Relaxed structures: Pm-3m Pd3Sn(100) on P4mm BaTiO3(100)

1 cell of Pd3Sn(100) on 1 of BaTiO3(100), with [001] along [010]; the film is strained by +1.1% and −0.4% in the plane and −0.3% along its normal. The learned potential PET-MAD placed the film on the substrate, for up to three pairs of terminations. DFT then relaxed up to 6 Å on each side of the interface, with the rest of the substrate held and the rest of the film rigid, and the same atoms of each slab alone.

The interface (5 Ba, 15 O, 9 Pd, 3 Sn and 5 Ti atoms), relaxed in r2SCAN+rVV10:
37
Lattice="3.9762 0 0 0 4.0379 0 0 0 43.2" pbc="T T F"
O 1.981 1.968 6.712
Ba 0.01 0.02 6.757
O 3.968 1.98 8.623
Ti 2.004 2.074 8.605
O 1.986 3.969 8.615
Ba 0.004 0.014 10.662
O 1.986 1.972 10.652
O 0 1.974 12.623
Ti 1.988 2.087 12.623
O 1.988 3.953 12.623
Ba 0 0.013 14.611
O 1.988 1.974 14.611
O 0 1.974 16.599
Ti 1.988 2.087 16.599
O 1.988 3.953 16.599
Ba 0 0.013 18.587
O 1.988 1.974 18.587
O 0.032 1.97 20.571
Ti 1.941 2.093 20.562
O 1.999 3.944 20.57
Ba 3.964 0.004 22.587
O 2.002 1.968 22.558
O 0.033 1.951 24.5
Ti 1.951 2.08 24.488
O 2.003 3.931 24.495
Pd 1.906 0.135 26.693
Pd 3.892 2.148 26.687
Sn 3.909 0.093 28.548
Pd 1.935 2.084 28.696
Pd 1.925 0.073 30.629
Pd 3.917 2.099 30.635
Sn 3.919 0.071 32.571
Pd 1.928 2.092 32.607
Pd 1.935 0.072 34.587
Pd 3.921 2.091 34.589
Sn 3.921 0.071 36.508
Pd 1.931 2.093 36.54

The strained slab of Pm-3m Pd3Sn(100) alone (9 Pd and 3 Sn atoms), relaxed in r2SCAN+rVV10:
12
Lattice="3.9762 0 0 0 4.0379 0 0 0 23.04" pbc="T T F"
Pd 1.936 0.052 6.642
Pd 3.924 2.071 6.638
Sn 3.924 0.052 8.461
Pd 1.936 2.071 8.553
Pd 1.936 0.053 10.506
Pd 3.924 2.071 10.508
Sn 3.926 0.051 12.441
Pd 1.935 2.072 12.476
Pd 1.941 0.053 14.456
Pd 3.927 2.071 14.459
Sn 3.928 0.051 16.378
Pd 1.938 2.073 16.409

The interface (5 Ba, 15 O, 9 Pd, 3 Sn and 5 Ti atoms), relaxed in r2SCAN+rVV10:
37
Lattice="3.9762 0 0 0 4.0379 0 0 0 43.2" pbc="T T F"
O 1.981 1.968 6.636
Ba 0.01 0.02 6.681
O 3.968 1.98 8.547
Ti 2.004 2.074 8.529
O 1.986 3.969 8.539
Ba 0.004 0.014 10.586
O 1.986 1.972 10.576
O 0 1.974 12.547
Ti 1.988 2.087 12.547
O 1.988 3.953 12.547
Ba 0 0.013 14.535
O 1.988 1.974 14.535
O 0 1.974 16.523
Ti 1.988 2.087 16.523
O 1.988 3.953 16.523
Ba 0 0.013 18.511
O 1.988 1.974 18.511
O 3.956 1.967 20.507
Ti 2.016 2.077 20.468
O 1.98 3.948 20.506
O 1.982 1.973 22.508
Ba 0.004 4.033 22.516
O 3.965 1.965 24.448
Ti 1.997 2.053 24.398
O 1.984 3.956 24.482
Pd 0.01 1.999 26.626
Sn 1.991 4.027 26.89
Pd 1.992 2.009 28.717
Pd 0.003 4.027 28.735
Pd 0.003 2.007 30.671
Sn 1.991 4.027 30.756
Pd 1.992 2.009 32.681
Pd 0.002 4.028 32.682
Pd 0.005 2.009 34.631
Sn 1.992 4.027 34.708
Pd 1.993 2.006 36.547
Pd 0.004 4.027 36.539

The strained slab of Pm-3m Pd3Sn(100) alone (9 Pd and 3 Sn atoms), relaxed in r2SCAN+rVV10:
12
Lattice="3.9762 0 0 0 4.0379 0 0 0 23.04" pbc="T T F"
Pd 0.005 1.998 6.606
Sn 1.993 4.016 6.71
Pd 1.993 1.998 8.588
Pd 0.005 4.017 8.598
Pd 0.005 1.998 10.525
Sn 1.993 4.017 10.652
Pd 1.994 1.999 12.546
Pd 0.004 4.017 12.547
Pd 0.007 1.998 14.496
Sn 1.994 4.016 14.574
Pd 1.995 1.996 16.412
Pd 0.005 4.017 16.404

The interface (5 Ba, 15 O, 9 Pd, 3 Sn and 5 Ti atoms), relaxed in r2SCAN+rVV10:
37
Lattice="3.9762 0 0 0 4.0379 0 0 0 44.8" pbc="T T F"
O 0.096 1.929 7.243
O 2.035 3.887 7.265
Ti 1.912 2.096 7.375
Ba 3.957 0.009 9.175
O 2.011 1.966 9.255
O 0.048 1.962 11.243
O 2.007 3.935 11.245
Ti 1.919 2.101 11.26
Ba 0 0.013 13.228
O 1.988 1.974 13.228
O 0 1.974 15.216
Ti 1.988 2.087 15.216
O 1.988 3.953 15.216
Ba 0 0.013 17.204
O 1.988 1.974 17.204
O 0 1.974 19.193
Ti 1.988 2.087 19.193
O 1.988 3.953 19.193
O 1.99 1.994 21.172
Ba 3.974 4.024 21.159
O 1.99 0.025 23.175
Ti 1.978 1.933 23.2
O 0.007 2.015 23.171
Ba 3.973 3.992 25.04
O 1.991 2.013 25.128
Pd 1.991 2.016 27.575
Pd 0.004 0.002 27.904
Sn 1.992 4.036 29.618
Pd 0.004 2.02 29.705
Pd 1.992 2.019 31.646
Pd 0.005 0.001 31.665
Pd 0.003 2.02 33.633
Sn 1.994 4.037 33.597
Pd 0.01 0 35.613
Pd 1.996 2.018 35.615
Sn 1.996 4.037 37.534
Pd 0.006 2.021 37.566
